Relaxed surfaces of FeTe2 (Pnma)

Miller indices refer to the conventional cell with roughly a = 22.2 Å, b = 3.8 Å, c = 6.2 Å. A slab's termination, or an adsorbate's site, needn't be the most stable one. Unless it was free, the lattice is the bulk crystal's, which may come from another functional.

A (410) slab (32 Fe and 64 Te atoms), relaxed in r2SCAN+rVV10:
96
Lattice="6.2958 0 0 0 26.1978 0 0 0 25.0535" pbc="T T F"
Te 1.831 1.328 7.232
Te 1.279 7.938 7.157
Te 6.286 11.218 7.232
Te 1.317 14.427 7.232
Te 1.869 21.037 7.157
Te 3.157 24.317 7.232
Te 3.148 4.605 7.285
Te -0.001 17.704 7.285
Fe 0.976 5.549 7.973
Fe 5.461 9.044 8.011
Fe 2.153 12.2 8.038
Fe 2.172 18.648 7.973
Fe 3.982 22.143 8.011
Fe 0.995 25.299 8.038
Fe 3.983 2.383 8.071
Fe 5.461 15.482 8.071
Te 4.998 6.547 8.407
Te 4.446 19.646 8.407
Te 4.946 0.03 8.485
Te 0.04 3.244 8.453
Te 3.112 9.846 8.496
Te 4.498 13.129 8.485
Te 3.108 16.343 8.453
Te 0.036 22.945 8.496
Te 3.135 2.408 10.331
Te 6.257 9.034 10.312
Te 1.345 12.241 10.319
Te 0.013 15.506 10.331
Te 3.187 22.133 10.312
Te 1.802 25.34 10.319
Te 1.299 5.746 10.364
Te 1.849 18.845 10.364
Fe 0.879 3.307 10.916
Fe 2.269 16.406 10.916
Fe 4.056 0.145 10.986
Fe 5.416 6.792 11.013
Fe 2.223 9.957 10.972
Fe 5.388 13.244 10.986
Fe 4.027 19.891 11.013
Fe 0.925 23.056 10.972
Te 0.044 1.032 11.634
Te 4.964 4.331 11.63
Te 3.104 14.13 11.634
Te 4.48 17.43 11.63
Te 3.132 7.661 11.651
Te 4.509 10.926 11.665
Te 0.016 20.76 11.651
Te 4.935 24.025 11.665
Te 3.164 0.167 13.403
Te 1.332 3.497 13.424
Te 6.252 6.796 13.42
Te 1.361 10.001 13.389
Te 6.28 13.266 13.403
Te 1.816 16.596 13.424
Te 3.192 19.895 13.42
Te 1.787 23.099 13.389
Fe 0.879 1.036 14.04
Fe 2.269 14.135 14.04
Fe 5.417 4.521 14.137
Fe 2.24 7.682 14.067
Fe 5.371 10.97 14.082
Fe 4.027 17.62 14.137
Fe 0.908 20.781 14.067
Fe 4.073 24.069 14.082
Te 4.997 2.082 14.689
Te 3.161 5.42 14.722
Te 4.493 8.686 14.735
Te 3.109 11.893 14.741
Te 4.447 15.181 14.689
Te 6.283 18.519 14.722
Te 4.95 21.785 14.735
Te 0.039 24.991 14.741
Te 1.298 1.281 16.646
Te 6.256 4.584 16.6
Te 1.35 7.798 16.568
Te 6.259 11.081 16.558
Te 1.85 14.38 16.646
Te 3.188 17.682 16.6
Te 1.798 20.896 16.568
Te 3.184 24.18 16.558
Fe 2.313 5.445 16.983
Fe 5.301 8.726 17.015
Fe 2.313 11.883 17.042
Fe 0.835 18.544 16.983
Fe 4.142 21.825 17.015
Fe 0.835 24.982 17.042
Fe 5.32 2.279 17.081
Fe 4.124 15.378 17.081
Te 3.147 3.223 17.768
Te 4.465 6.5 17.821
Te 3.139 9.709 17.821
Te 0.001 16.321 17.768
Te 4.979 19.599 17.821
Te 0.009 22.808 17.821
Te 4.426 12.989 17.896
Te 5.017 26.087 17.896
